Relaxed structures from a DFT study of an adlayer of NH2 on Al/Rh-terminated RhAl(110)

They can include metastable forms and reference structures, such as a clean host or a free molecule. Learned potentials proposed many of the starting structures, and made any amorphous part.

A slab (Al32H32N16Rh32), relaxed in rev-vdW-DF2 with the first 32 atoms held:
112
Lattice="10.3569 0 0 -3.4523 9.7646 0 0 0 22.5" pbc="T T F"
Rh 0.863 1.221 6
Al 3.452 1.221 6
Rh 6.042 1.221 6
Al 8.631 1.221 6
Al 0 3.662 6
Rh 2.589 3.662 6
Al 5.178 3.662 6
Rh 7.768 3.662 6
Rh -0.863 6.103 6
Al 1.726 6.103 6
Rh 4.315 6.103 6
Al 6.905 6.103 6
Al -1.726 8.544 6
Rh 0.863 8.544 6
Al 3.452 8.544 6
Rh 6.042 8.544 6
Al 0 0 8.114
Rh 2.589 0 8.114
Al 5.178 0 8.114
Rh 7.768 0 8.114
Rh -0.863 2.441 8.114
Al 1.726 2.441 8.114
Rh 4.315 2.441 8.114
Al 6.905 2.441 8.114
Al -1.726 4.882 8.114
Rh 0.863 4.882 8.114
Al 3.452 4.882 8.114
Rh 6.042 4.882 8.114
Rh -2.589 7.324 8.114
Al 0 7.324 8.114
Rh 2.589 7.324 8.114
Al 5.179 7.324 8.114
Rh 0.835 1.23 10.13
Rh 2.624 3.647 10.125
Rh -0.906 6.074 10.143
Al 3.506 1.214 10.199
Al 8.628 1.247 10.214
Rh 7.779 3.673 10.193
Rh 4.3 6.089 10.197
Al 6.871 6.061 10.22
Rh 0.875 8.522 10.166
Al 3.393 8.545 10.221
Rh 6.014 8.507 10.19
Al -1.688 8.567 10.178
Rh 6.071 1.297 10.257
Al 5.161 3.674 10.34
Al 0.064 3.712 10.365
Al 1.669 6.025 10.377
Rh 2.435 0.238 12.115
Rh -2.508 7.349 12.077
Rh 4.229 9.745 12.158
Rh -0.767 2.385 12.266
Rh 3.882 2.466 12.291
Rh 2.615 7.2 12.279
Al 6.838 9.713 12.269
Al 5.16 7.266 12.401
Al 7.001 2.617 12.462
Rh 1.667 4.254 12.547
H 6.897 5.099 12.679
H -0.065 6.956 12.701
H 0.929 9.076 12.73
Rh 4.334 4.986 12.866
N 6.423 4.351 13.212
Al -0.768 4.673 13.245
N -0.903 6.569 13.158
N 1.576 8.729 13.475
N 4.759 8.517 13.839
N -2.933 8.641 13.764
Al 1.605 2.02 13.893
H -1.006 7.041 14.061
H 6.848 4.41 14.15
H 1.04 8.184 14.182
H -2.05 8.976 14.175
N 7.069 1.763 14.273
N -0.245 1.884 14.348
N 4.469 1.876 14.262
H 8.045 1.496 14.408
H 3.903 8.307 14.357
Al 5.702 0.45 14.459
Al 2.224 5.864 14.486
H 7.016 7.95 14.451
H 5.448 8.862 14.508
H 4.941 2.731 14.584
H 9.887 0.954 14.713
N 1.887 3.886 14.821
H 3.682 1.758 14.92
H 6.815 2.445 15.019
H -0.617 2.619 14.961
N -1.351 4.488 15.038
Al 5.13 5.496 15.181
H 2.751 3.614 15.304
H 2.843 0.188 15.438
N 2.16 0.946 15.38
H 8.331 3.822 15.414
H 1.12 3.886 15.507
H -0.13 6.572 15.514
N 0.878 6.693 15.539
H 7.484 6.118 15.557
N 6.578 6.603 15.588
H -0.912 4.963 15.827
N 3.548 6.286 15.911
H 1.412 0.729 16.042
H 3.532 7.312 16.056
N 2.558 9.432 16.104
N 5.518 3.936 16.18
H 4.828 3.265 16.526
H 1.135 6.829 16.518
H 6.5 7.043 16.511
H 1.813 8.85 16.491
H 3.284 5.871 16.812
H 6.386 0.245 16.858
H 6.104 4.179 16.985

A slab (Al32H32N16Rh32), relaxed in rev-vdW-DF2 with the first 32 atoms held:
112
Lattice="10.3569 0 0 -3.4523 9.7646 0 0 0 22.5" pbc="T T F"
Rh 0.863 1.221 6
Al 3.452 1.221 6
Rh 6.042 1.221 6
Al 8.631 1.221 6
Al 0 3.662 6
Rh 2.589 3.662 6
Al 5.178 3.662 6
Rh 7.768 3.662 6
Rh -0.863 6.103 6
Al 1.726 6.103 6
Rh 4.315 6.103 6
Al 6.905 6.103 6
Al -1.726 8.544 6
Rh 0.863 8.544 6
Al 3.452 8.544 6
Rh 6.042 8.544 6
Al 0 0 8.114
Rh 2.589 0 8.114
Al 5.178 0 8.114
Rh 7.768 0 8.114
Rh -0.863 2.441 8.114
Al 1.726 2.441 8.114
Rh 4.315 2.441 8.114
Al 6.905 2.441 8.114
Al -1.726 4.882 8.114
Rh 0.863 4.882 8.114
Al 3.452 4.882 8.114
Rh 6.042 4.882 8.114
Rh -2.589 7.324 8.114
Al 0 7.324 8.114
Rh 2.589 7.324 8.114
Al 5.179 7.324 8.114
Rh 0.882 1.222 10.168
Al 3.445 1.214 10.223
Rh 6.061 1.222 10.169
Al 8.623 1.214 10.223
Al -0.007 3.655 10.223
Rh 2.609 3.663 10.168
Al 5.171 3.655 10.223
Rh 7.787 3.663 10.169
Rh -0.844 6.104 10.169
Al 1.719 6.096 10.223
Rh 4.335 6.104 10.168
Al 6.897 6.096 10.223
Al -1.734 8.537 10.223
Rh 0.882 8.545 10.169
Al 3.445 8.537 10.223
Rh 6.061 8.546 10.168
Rh 2.487 0.006 12.188
Rh 7.669 0.002 12.19
Rh 4.214 2.446 12.188
Rh 9.395 2.444 12.19
Rh 0.764 4.885 12.19
Rh 5.94 4.887 12.188
Rh 2.491 7.326 12.19
Rh 7.665 7.329 12.188
Al 2.027 2.157 13.353
Al 7.207 2.155 13.352
Al -1.425 4.596 13.352
Al 3.753 4.598 13.352
Al 0.302 7.038 13.35
Al 5.48 7.038 13.354
Al -3.151 9.48 13.354
Al 2.029 9.478 13.353
N -0.369 1.406 13.921
N 4.809 1.405 13.915
N 1.356 3.848 13.921
N 6.536 3.847 13.916
N -2.095 6.288 13.916
N 3.083 6.288 13.921
N -0.369 8.73 13.915
N 4.81 8.729 13.921
H 3.939 1.336 14.507
H 9.116 1.338 14.511
H 0.485 3.78 14.511
H 5.665 3.778 14.507
H 2.211 6.221 14.511
H 7.392 6.219 14.508
H -1.239 8.66 14.508
H 3.938 8.662 14.512
H 0.276 1.844 14.598
H 5.455 1.842 14.593
H 2.002 4.286 14.598
H 7.182 4.283 14.594
H -1.449 6.725 14.593
H 3.729 6.725 14.598
H 0.276 9.168 14.592
H 5.455 9.167 14.598
N 2.307 1.577 15.174
N 7.482 1.579 15.174
N -1.149 4.021 15.175
N 4.034 4.017 15.173
N 0.577 6.462 15.173
N 5.759 6.459 15.175
N -2.872 8.9 15.175
N 2.305 8.902 15.175
H 2.066 0.633 15.482
H 7.243 0.635 15.485
H 3.793 3.074 15.481
H 8.968 3.078 15.485
H 0.337 5.519 15.483
H 5.519 5.515 15.483
H 2.065 7.959 15.485
H 7.245 7.957 15.484
H 2.031 2.222 15.92
H 7.205 2.225 15.918
H -1.426 4.668 15.918
H 3.757 4.662 15.919
H 0.3 7.109 15.917
H 5.482 7.104 15.92
H -3.148 9.546 15.921
H 2.028 9.548 15.919

A slab (Al32H32N16Rh32), relaxed in rev-vdW-DF2 with the first 32 atoms held:
112
Lattice="10.3569 0 0 -3.4523 9.7646 0 0 0 22.5" pbc="T T F"
Rh 0.863 1.221 6
Al 3.452 1.221 6
Rh 6.042 1.221 6
Al 8.631 1.221 6
Al 0 3.662 6
Rh 2.589 3.662 6
Al 5.178 3.662 6
Rh 7.768 3.662 6
Rh -0.863 6.103 6
Al 1.726 6.103 6
Rh 4.315 6.103 6
Al 6.905 6.103 6
Al -1.726 8.544 6
Rh 0.863 8.544 6
Al 3.452 8.544 6
Rh 6.042 8.544 6
Al 0 0 8.114
Rh 2.589 0 8.114
Al 5.178 0 8.114
Rh 7.768 0 8.114
Rh -0.863 2.441 8.114
Al 1.726 2.441 8.114
Rh 4.315 2.441 8.114
Al 6.905 2.441 8.114
Al -1.726 4.882 8.114
Rh 0.863 4.882 8.114
Al 3.452 4.882 8.114
Rh 6.042 4.882 8.114
Rh -2.589 7.324 8.114
Al 0 7.324 8.114
Rh 2.589 7.324 8.114
Al 5.179 7.324 8.114
Rh 0.848 1.233 10.212
Rh 6.026 1.233 10.212
Rh 2.574 3.675 10.212
Rh 7.752 3.675 10.212
Rh -0.879 6.116 10.212
Rh 4.3 6.116 10.212
Rh 0.848 8.557 10.212
Rh 6.026 8.557 10.212
Al 3.45 1.22 10.26
Al 8.629 1.22 10.26
Al -0.002 3.661 10.26
Al 5.177 3.661 10.26
Al 1.724 6.103 10.26
Al 6.903 6.103 10.26
Al -1.728 8.544 10.26
Al 3.451 8.544 10.26
Al 1.784 2.36 12.211
Al 6.962 2.36 12.211
Al -1.669 4.801 12.211
Al 3.509 4.801 12.211
Al 0.057 7.242 12.211
Al 5.236 7.242 12.211
Al -3.395 9.683 12.211
Al 1.783 9.683 12.211
Rh 2.577 0.022 12.42
Rh 7.755 0.022 12.42
Rh 4.303 2.463 12.42
Rh 9.481 2.463 12.42
Rh 0.851 4.905 12.42
Rh 6.029 4.904 12.42
Rh 2.577 7.346 12.42
Rh 7.755 7.346 12.42
N -0.196 0.953 13.701
N 4.983 0.952 13.7
N 1.53 3.394 13.701
N 6.709 3.394 13.7
N -1.922 5.835 13.7
N 3.257 5.835 13.7
N -0.195 8.277 13.701
N 4.983 8.276 13.701
H 4.182 0.763 14.303
H 9.361 0.763 14.304
H 0.708 1.061 14.264
H 5.886 1.06 14.264
H 0.73 3.205 14.303
H 5.909 3.204 14.304
H 2.434 3.502 14.264
H 7.613 3.502 14.264
H 2.456 5.645 14.304
H 7.635 5.646 14.303
H -1.019 5.943 14.264
H 4.16 5.942 14.263
H -0.996 8.087 14.304
H 4.183 8.086 14.304
H 0.708 8.385 14.264
H 5.887 8.384 14.264
N 2.235 0.777 14.513
N 7.413 0.777 14.513
N 3.961 3.217 14.514
N 9.139 3.218 14.513
N 0.508 5.659 14.513
N 5.687 5.659 14.513
N 2.235 8.1 14.513
N 7.413 8.101 14.513
H 2.634 1.699 14.713
H 7.811 1.699 14.713
H -0.819 4.14 14.713
H 4.36 4.139 14.713
H 0.907 6.581 14.713
H 6.085 6.581 14.714
H -2.544 9.022 14.713
H 2.634 9.022 14.713
H 2.691 0.116 15.15
H 7.869 0.115 15.15
H -0.763 2.556 15.151
H 4.417 2.555 15.151
H 0.964 4.998 15.15
H 6.143 4.997 15.15
H -2.489 7.439 15.15
H 2.69 7.438 15.15

A slab (Al32H32N16Rh32), relaxed in rev-vdW-DF2 with the first 32 atoms held:
112
Lattice="10.3569 0 0 -3.4523 9.7646 0 0 0 22.5" pbc="T T F"
Rh 0.863 1.221 6
Al 3.452 1.221 6
Rh 6.042 1.221 6
Al 8.631 1.221 6
Al 0 3.662 6
Rh 2.589 3.662 6
Al 5.178 3.662 6
Rh 7.768 3.662 6
Rh -0.863 6.103 6
Al 1.726 6.103 6
Rh 4.315 6.103 6
Al 6.905 6.103 6
Al -1.726 8.544 6
Rh 0.863 8.544 6
Al 3.452 8.544 6
Rh 6.042 8.544 6
Al 0 0 8.114
Rh 2.589 0 8.114
Al 5.178 0 8.114
Rh 7.768 0 8.114
Rh -0.863 2.441 8.114
Al 1.726 2.441 8.114
Rh 4.315 2.441 8.114
Al 6.905 2.441 8.114
Al -1.726 4.882 8.114
Rh 0.863 4.882 8.114
Al 3.452 4.882 8.114
Rh 6.042 4.882 8.114
Rh -2.589 7.324 8.114
Al 0 7.324 8.114
Rh 2.589 7.324 8.114
Al 5.179 7.324 8.114
Rh 0.819 1.193 10.143
Rh -0.892 6.113 10.13
Rh 0.897 8.53 10.125
Rh 6.025 1.207 10.197
Al 8.597 1.179 10.219
Rh 2.6 3.64 10.166
Rh 7.739 3.625 10.19
Al 0.037 3.685 10.178
Al 5.118 3.663 10.22
Al 1.78 6.097 10.199
Al 6.901 6.13 10.214
Rh 6.052 8.556 10.194
Rh 4.344 6.179 10.257
Al 3.434 8.557 10.34
Al 3.395 1.143 10.377
Al -1.663 8.595 10.365
Rh -0.784 2.468 12.077
Rh 0.706 5.123 12.114
Rh 5.954 4.864 12.158
Rh 4.339 2.321 12.279
Al 8.563 4.832 12.268
Rh -2.497 7.27 12.266
Rh 2.154 7.351 12.29
Al 6.885 2.385 12.402
Al 5.271 7.501 12.464
Rh -0.062 9.137 12.546
H 8.614 0.215 12.674
H 1.659 2.075 12.702
H 2.657 4.199 12.733
Rh 6.054 0.108 12.868
N 0.821 1.69 13.161
N 4.691 9.235 13.214
Al -2.499 9.559 13.245
N 3.303 3.852 13.478
N 6.483 3.637 13.839
N -1.209 3.762 13.764
Al -0.125 6.904 13.891
H 0.72 2.165 14.063
H 5.123 9.298 14.149
H 2.768 3.306 14.185
H -0.327 4.097 14.177
N 5.339 6.648 14.276
N -1.975 6.767 14.348
N 2.738 6.765 14.265
H 5.625 3.428 14.354
H 6.314 6.379 14.41
Al 3.95 0.984 14.484
H 8.739 3.071 14.451
H 7.172 3.982 14.508
Al 3.97 5.338 14.463
H 3.211 7.62 14.584
H 8.157 5.837 14.712
N 0.152 8.773 14.82
H 1.951 6.649 14.922
H 5.086 7.332 15.021
H -2.346 7.502 14.963
N -3.076 9.37 15.04
Al 6.855 0.617 15.183
H 1.009 8.494 15.312
H 1.116 5.078 15.444
N 0.429 5.832 15.38
H 6.602 8.707 15.414
H 1.597 1.691 15.503
N 2.604 1.815 15.537
H -0.624 8.775 15.496
H 9.209 1.243 15.562
N 8.301 1.726 15.59
H 0.805 0.089 15.829
N 5.272 1.407 15.913
H -0.32 5.614 16.041
H 5.256 2.433 16.057
N 4.269 4.557 16.11
N 3.793 8.825 16.184
H 2.855 1.93 16.52
H 8.221 2.169 16.51
H 3.53 3.959 16.485
H 3.104 8.152 16.529
H 5.009 0.994 16.815
H 4.63 5.133 16.872
H 4.373 9.073 16.991
